Relaxed surfaces of SrBe4O5 (C2)

Miller indices refer to the conventional cell with roughly a = 4.6 Å, b = 8.0 Å, c = 15.8 Å, beta = 96.8°. A slab's termination, or an adsorbate's site, needn't be the most stable one. Unless it was free, the lattice is the bulk crystal's, which may come from another functional.

A (001) slab (12 Be, 15 O and 3 Sr atoms), relaxed in r2SCAN:
30
Lattice="4.6024 0 0 -2.2981 3.9876 0 0 0 29.7222" pbc="T T F"
Be 2.308 1.319 7.844
Be -2.292 3.978 8.078
O 3.072 0.022 8.156
O 0.803 1.304 8.162
O 3.049 2.63 8.159
Be 0.008 2.65 8.689
O 0.009 2.654 10.373
Sr 2.31 1.323 10.471
Be 0.01 2.653 11.972
O -0.759 1.328 12.634
O 1.542 2.65 12.632
Be -2.29 3.982 12.632
O -0.751 3.981 12.635
Be 2.31 1.324 13.275
O 2.31 1.325 14.861
Sr 0.01 2.654 14.861
Be 2.311 1.325 16.448
O 0.778 1.329 17.09
O -1.52 2.651 17.088
Be -2.289 3.983 17.09
O 0.775 3.982 17.088
Be 0.011 2.654 17.75
Sr 2.312 1.326 19.251
O 0.01 2.655 19.349
Be 0.013 2.658 21.033
Be 0.012 0 21.644
O 1.549 0.032 21.563
O 3.82 1.315 21.567
O 1.575 2.641 21.56
Be 2.314 1.329 21.878

A (001) slab with F added as an adsorbate (36 Be, 1 F, 45 O and 9 Sr atoms, net moment 1 μB), relaxed in r2SCAN with the first 66 atoms held:
91
Lattice="-6.9005 3.9876 0 -0.0063 -7.9752 0 0 0 29.7222" pbc="T T F"
Be -4.599 -2.669 6.594
Be -6.897 1.319 6.594
Be -2.294 1.319 6.594
Be -2.298 -3.998 6.828
Be -4.596 -0.01 6.828
Be -6.894 3.978 6.828
O -1.559 -5.345 6.909
O -3.835 -3.966 6.906
O -6.104 -2.683 6.912
O -1.501 -2.683 6.912
O -3.857 -1.358 6.909
O -6.133 0.022 6.906
O -1.531 0.022 6.906
O -3.799 1.304 6.912
O -6.155 2.63 6.909
Be -6.899 -1.338 7.439
Be -2.296 -1.338 7.439
Be -4.594 2.65 7.439
O -6.898 -1.334 9.123
O -2.295 -1.334 9.123
O -4.594 2.654 9.123
Sr -4.597 -2.665 9.221
Sr -6.895 1.323 9.221
Sr -2.292 1.323 9.221
Be -6.897 -1.335 10.722
Be -2.294 -1.335 10.722
Be -4.593 2.653 10.722
O -0.765 -6.647 11.384
O -3.067 -5.325 11.382
O -5.36 -3.994 11.385
Be -2.296 -3.993 11.382
O -0.758 -3.994 11.385
O -3.063 -2.66 11.384
O -5.365 -1.338 11.382
O -0.763 -1.338 11.382
Be -4.594 -0.006 11.382
O -3.056 -0.007 11.385
O -5.361 1.328 11.384
Be -6.892 3.982 11.382
Be -4.596 -2.664 12.025
Be -6.894 1.324 12.025
Be -2.292 1.324 12.025
O -4.597 -2.663 13.611
Sr -6.897 -1.334 13.611
Sr -2.294 -1.334 13.611
O -6.895 1.325 13.611
O -2.293 1.325 13.611
Sr -4.592 2.654 13.611
Be -4.596 -2.663 15.198
Be -6.894 1.325 15.198
Be -2.292 1.325 15.198
O -1.526 -5.325 15.838
Be -6.898 -3.992 15.84
O -3.834 -3.993 15.838
Be -2.295 -3.992 15.84
O -6.128 -2.659 15.84
O -1.526 -2.659 15.84
O -3.824 -1.337 15.838
O -6.132 -0.005 15.838
Be -4.593 -0.004 15.84
O -1.529 -0.005 15.838
O -3.824 1.329 15.84
O -6.122 2.651 15.838
Be -4.598 -5.321 16.5
Be -6.896 -1.333 16.5
Be -2.294 -1.333 16.5
Sr -0.006 -2.596 18.029
Sr -2.37 1.275 18.017
O -0.099 -5.266 18.103
Sr -4.522 -2.745 18.066
O -2.28 -1.313 18.088
O -4.597 2.624 18.095
Be -4.645 -5.292 19.812
Be -0.138 -5.289 19.799
Be -2.337 -1.325 19.788
O -5.428 -1.264 19.933
O -3.146 -2.665 20.229
O -0.854 -6.639 20.313
O -3.091 -5.319 20.338
O -5.412 -3.926 20.255
O -0.821 -3.932 20.342
O -0.787 -1.321 20.335
Be -4.648 0.048 20.346
O -3.119 0.051 20.275
O -5.449 1.35 20.338
Be -0.036 -7.951 20.41
Be -2.36 -3.962 20.41
Be -0.056 -2.632 20.669
Be -2.354 1.341 20.652
Be -4.622 -2.667 20.829
F -4.919 -1.965 22.102

A (001) slab (36 Be, 45 O and 9 Sr atoms), relaxed in r2SCAN with the first 66 atoms held:
90
Lattice="-6.9005 3.9876 0 -0.0063 -7.9752 0 0 0 29.7222" pbc="T T F"
Be -4.599 -2.669 6.594
Be -6.897 1.319 6.594
Be -2.294 1.319 6.594
Be -2.298 -3.998 6.828
Be -4.596 -0.01 6.828
Be -6.894 3.978 6.828
O -1.559 -5.345 6.909
O -3.835 -3.966 6.906
O -6.104 -2.683 6.912
O -1.501 -2.683 6.912
O -3.857 -1.358 6.909
O -6.133 0.022 6.906
O -1.531 0.022 6.906
O -3.799 1.304 6.912
O -6.155 2.63 6.909
Be -6.899 -1.338 7.439
Be -2.296 -1.338 7.439
Be -4.594 2.65 7.439
O -6.898 -1.334 9.123
O -2.295 -1.334 9.123
O -4.594 2.654 9.123
Sr -4.597 -2.665 9.221
Sr -6.895 1.323 9.221
Sr -2.292 1.323 9.221
Be -6.897 -1.335 10.722
Be -2.294 -1.335 10.722
Be -4.593 2.653 10.722
O -0.765 -6.647 11.384
O -3.067 -5.325 11.382
O -5.36 -3.994 11.385
Be -2.296 -3.993 11.382
O -0.758 -3.994 11.385
O -3.063 -2.66 11.384
O -5.365 -1.338 11.382
O -0.763 -1.338 11.382
Be -4.594 -0.006 11.382
O -3.056 -0.007 11.385
O -5.361 1.328 11.384
Be -6.892 3.982 11.382
Be -4.596 -2.664 12.025
Be -6.894 1.324 12.025
Be -2.292 1.324 12.025
O -4.597 -2.663 13.611
Sr -6.897 -1.334 13.611
Sr -2.294 -1.334 13.611
O -6.895 1.325 13.611
O -2.293 1.325 13.611
Sr -4.592 2.654 13.611
Be -4.596 -2.663 15.198
Be -6.894 1.325 15.198
Be -2.292 1.325 15.198
O -1.526 -5.325 15.838
Be -6.898 -3.992 15.84
O -3.834 -3.993 15.838
Be -2.295 -3.992 15.84
O -6.128 -2.659 15.84
O -1.526 -2.659 15.84
O -3.824 -1.337 15.838
O -6.132 -0.005 15.838
Be -4.593 -0.004 15.84
O -1.529 -0.005 15.838
O -3.824 1.329 15.84
O -6.122 2.651 15.838
Be -4.598 -5.321 16.5
Be -6.896 -1.333 16.5
Be -2.294 -1.333 16.5
Sr -2.299 -6.648 17.996
Sr -4.595 -2.663 17.998
Sr -6.893 1.325 17.997
O -4.598 -5.318 18.097
O -6.896 -1.332 18.096
O -2.295 -1.336 18.097
Be -4.597 -5.319 19.782
Be -6.895 -1.331 19.781
Be -2.293 -1.331 19.781
O -0.791 -6.662 20.308
O -3.035 -5.336 20.307
O -5.36 -3.956 20.31
O -0.758 -3.956 20.307
O -3.09 -2.674 20.313
O -5.334 -1.349 20.309
O -0.731 -1.349 20.308
O -3.056 0.031 20.307
O -5.387 1.313 20.308
Be -6.896 -3.99 20.391
Be -2.294 -3.989 20.391
Be -4.592 -0.003 20.391
Be -2.297 -6.648 20.622
Be -4.594 -2.66 20.626
Be -6.893 1.327 20.624

A (001) slab with F added as an adsorbate (36 Be, 1 F, 45 O and 9 Sr atoms, net moment 1 μB), relaxed in HSE06+D4 with the first 66 atoms held:
91
Lattice="-6.9005 3.9876 0 -0.0063 -7.9752 0 0 0 29.7222" pbc="T T F"
Be -4.599 -2.669 6.594
Be -6.897 1.319 6.594
Be -2.294 1.319 6.594
Be -2.298 -3.998 6.828
Be -4.596 -0.01 6.828
Be -6.894 3.978 6.828
O -1.559 -5.345 6.909
O -3.835 -3.966 6.906
O -6.104 -2.683 6.912
O -1.501 -2.683 6.912
O -3.857 -1.358 6.909
O -6.133 0.022 6.906
O -1.531 0.022 6.906
O -3.799 1.304 6.912
O -6.155 2.63 6.909
Be -6.899 -1.338 7.439
Be -2.296 -1.338 7.439
Be -4.594 2.65 7.439
O -6.898 -1.334 9.123
O -2.295 -1.334 9.123
O -4.594 2.654 9.123
Sr -4.597 -2.665 9.221
Sr -6.895 1.323 9.221
Sr -2.292 1.323 9.221
Be -6.897 -1.335 10.722
Be -2.294 -1.335 10.722
Be -4.593 2.653 10.722
O -0.765 -6.647 11.384
O -3.067 -5.325 11.382
O -5.36 -3.994 11.385
Be -2.296 -3.993 11.382
O -0.758 -3.994 11.385
O -3.063 -2.66 11.384
O -5.365 -1.338 11.382
O -0.763 -1.338 11.382
Be -4.594 -0.006 11.382
O -3.056 -0.007 11.385
O -5.361 1.328 11.384
Be -6.892 3.982 11.382
Be -4.596 -2.664 12.025
Be -6.894 1.324 12.025
Be -2.292 1.324 12.025
O -4.597 -2.663 13.611
Sr -6.897 -1.334 13.611
Sr -2.294 -1.334 13.611
O -6.895 1.325 13.611
O -2.293 1.325 13.611
Sr -4.592 2.654 13.611
Be -4.596 -2.663 15.198
Be -6.894 1.325 15.198
Be -2.292 1.325 15.198
O -1.526 -5.325 15.838
Be -6.898 -3.992 15.84
O -3.834 -3.993 15.838
Be -2.295 -3.992 15.84
O -6.128 -2.659 15.84
O -1.526 -2.659 15.84
O -3.824 -1.337 15.838
O -6.132 -0.005 15.838
Be -4.593 -0.004 15.84
O -1.529 -0.005 15.838
O -3.824 1.329 15.84
O -6.122 2.651 15.838
Be -4.598 -5.321 16.5
Be -6.896 -1.333 16.5
Be -2.294 -1.333 16.5
Sr -0.003 -2.59 18.012
Sr -2.382 1.265 17.993
O -0.141 -5.229 18.087
Sr -4.49 -2.758 18.054
O -2.271 -1.322 18.076
O -4.596 2.624 18.084
O -5.452 -1.213 19.729
Be -4.646 -5.292 19.785
Be -0.155 -5.278 19.776
Be -2.336 -1.32 19.76
O -5.408 -3.924 20.238
O -3.141 -2.668 20.211
O -3.13 0.056 20.221
O -0.857 -6.638 20.273
O -3.088 -5.315 20.306
O -0.82 -3.926 20.337
O -0.786 -1.312 20.309
Be -4.664 0.054 20.258
O -5.454 1.359 20.307
Be -0.034 -7.943 20.383
Be -2.353 -3.965 20.389
Be -0.055 -2.622 20.643
Be -2.36 1.339 20.61
Be -4.584 -2.727 20.854
F -4.928 -1.935 22.026

A (001) slab (36 Be, 45 O and 9 Sr atoms), relaxed in HSE06+D4 with the first 66 atoms held:
90
Lattice="-6.9005 3.9876 0 -0.0063 -7.9752 0 0 0 29.7222" pbc="T T F"
Be -4.599 -2.669 6.594
Be -6.897 1.319 6.594
Be -2.294 1.319 6.594
Be -2.298 -3.998 6.828
Be -4.596 -0.01 6.828
Be -6.894 3.978 6.828
O -1.559 -5.345 6.909
O -3.835 -3.966 6.906
O -6.104 -2.683 6.912
O -1.501 -2.683 6.912
O -3.857 -1.358 6.909
O -6.133 0.022 6.906
O -1.531 0.022 6.906
O -3.799 1.304 6.912
O -6.155 2.63 6.909
Be -6.899 -1.338 7.439
Be -2.296 -1.338 7.439
Be -4.594 2.65 7.439
O -6.898 -1.334 9.123
O -2.295 -1.334 9.123
O -4.594 2.654 9.123
Sr -4.597 -2.665 9.221
Sr -6.895 1.323 9.221
Sr -2.292 1.323 9.221
Be -6.897 -1.335 10.722
Be -2.294 -1.335 10.722
Be -4.593 2.653 10.722
O -0.765 -6.647 11.384
O -3.067 -5.325 11.382
O -5.36 -3.994 11.385
Be -2.296 -3.993 11.382
O -0.758 -3.994 11.385
O -3.063 -2.66 11.384
O -5.365 -1.338 11.382
O -0.763 -1.338 11.382
Be -4.594 -0.006 11.382
O -3.056 -0.007 11.385
O -5.361 1.328 11.384
Be -6.892 3.982 11.382
Be -4.596 -2.664 12.025
Be -6.894 1.324 12.025
Be -2.292 1.324 12.025
O -4.597 -2.663 13.611
Sr -6.897 -1.334 13.611
Sr -2.294 -1.334 13.611
O -6.895 1.325 13.611
O -2.293 1.325 13.611
Sr -4.592 2.654 13.611
Be -4.596 -2.663 15.198
Be -6.894 1.325 15.198
Be -2.292 1.325 15.198
O -1.526 -5.325 15.838
Be -6.898 -3.992 15.84
O -3.834 -3.993 15.838
Be -2.295 -3.992 15.84
O -6.128 -2.659 15.84
O -1.526 -2.659 15.84
O -3.824 -1.337 15.838
O -6.132 -0.005 15.838
Be -4.593 -0.004 15.84
O -1.529 -0.005 15.838
O -3.824 1.329 15.84
O -6.122 2.651 15.838
Be -4.598 -5.321 16.5
Be -6.896 -1.333 16.5
Be -2.294 -1.333 16.5
Sr -2.297 -6.649 17.988
Sr -4.595 -2.662 17.988
Sr -6.893 1.326 17.988
O -4.599 -5.32 18.092
O -6.897 -1.333 18.092
O -2.294 -1.333 18.092
Be -4.596 -5.319 19.771
Be -6.894 -1.332 19.771
Be -2.292 -1.332 19.771
O -0.79 -6.664 20.298
O -3.032 -5.336 20.294
O -5.36 -3.955 20.296
O -0.758 -3.955 20.296
O -3.088 -2.676 20.298
O -5.33 -1.348 20.294
O -0.728 -1.348 20.294
O -3.056 0.032 20.296
O -5.386 1.311 20.298
Be -6.895 -3.99 20.38
Be -2.293 -3.99 20.38
Be -4.591 -0.002 20.38
Be -2.295 -6.648 20.605
Be -4.593 -2.66 20.605
Be -6.891 1.327 20.605
